Relaxed structures: AlP/AlP0.8125Sb0.1875 on GaAs(001)

Each layer is strained to the substrate's lattice, and an alloy is one quasirandom cell.

A superlattice of the two layers (Al48P44Sb4), relaxed in r2SCAN:
96
Lattice="7.9917 0 0 0 7.9917 0 0 0 32.3671" pbc="T T T"
Al 0 0.013 0.643
Al 0 3.983 0.643
Al 3.996 0.143 0.713
Al 3.996 3.853 0.713
P 1.981 0.029 2.001
P 6.01 0.029 2.001
P 1.981 3.967 2.001
P 6.01 3.967 2.001
Al 2.004 5.994 3.295
Al 5.988 5.994 3.295
Al 1.972 1.998 3.351
Al 6.02 1.998 3.351
P 3.996 1.998 4.64
P 0 5.994 4.62
P 3.996 5.994 4.625
P 0 1.998 4.687
Al 0 4.009 5.97
Al 3.996 3.999 5.957
Al 0 7.978 5.97
Al 3.996 7.989 5.957
P 2.001 4.001 7.284
P 5.991 4.001 7.284
P 2.001 7.986 7.284
P 5.991 7.986 7.284
Al 1.998 1.998 8.602
Al 5.994 1.998 8.602
Al 2 5.994 8.608
Al 5.992 5.994 8.608
P 0 1.998 9.926
P 3.996 1.998 9.924
P 0 5.994 9.927
P 3.996 5.994 9.925
Al 0 3.997 11.249
Al 3.996 3.999 11.244
Al 0 7.991 11.249
Al 3.996 7.988 11.244
P 2.002 4.001 12.567
P 5.99 4.001 12.567
P 2.002 7.987 12.567
P 5.99 7.987 12.567
Al 2.01 1.998 13.876
Al 5.981 1.998 13.876
Al 1.999 5.994 13.899
Al 5.993 5.994 13.899
P 0 1.998 15.163
P 3.996 1.998 15.216
P 0 5.994 15.228
P 3.996 5.994 15.227
Al 0 0.035 16.51
Al 3.996 0.003 16.546
Al 0 3.96 16.51
Al 3.996 3.993 16.546
P 1.981 0.031 17.849
P 6.01 0.031 17.849
P 1.981 3.965 17.849
P 6.011 3.965 17.849
Al 1.874 5.994 19.108
Al 6.118 5.994 19.108
Al 2.002 1.998 19.235
Al 5.99 1.998 19.235
P 0 1.998 20.542
P 0 5.994 20.542
P 3.996 1.998 20.612
Sb 3.996 5.994 20.607
Al 0 0.009 21.869
Al 0 3.987 21.869
Al 3.996 0.135 22.086
Al 3.996 3.861 22.086
P 1.918 0.023 23.298
P 6.074 0.023 23.298
P 1.918 3.973 23.298
P 6.074 3.973 23.298
Al 1.829 1.998 24.639
Al 6.163 1.998 24.639
Al 1.851 5.994 24.612
Al 6.141 5.994 24.612
P 0 1.998 26.114
Sb 3.996 1.998 26.106
P 0 5.994 26.106
Sb 3.996 5.994 26.103
Al 0 0.02 27.453
Al 0 3.975 27.453
Al 3.996 3.998 27.749
Al 3.996 7.989 27.749
P 1.909 0.024 28.918
P 6.083 0.024 28.918
P 1.909 3.972 28.918
P 6.083 3.972 28.918
Al 1.82 5.994 30.19
Al 6.172 5.994 30.19
Al 1.949 1.998 30.297
Al 6.043 1.998 30.297
P 3.996 1.998 31.598
Sb 3.996 5.994 31.607
P 0 1.998 31.677
P 0 5.994 31.692
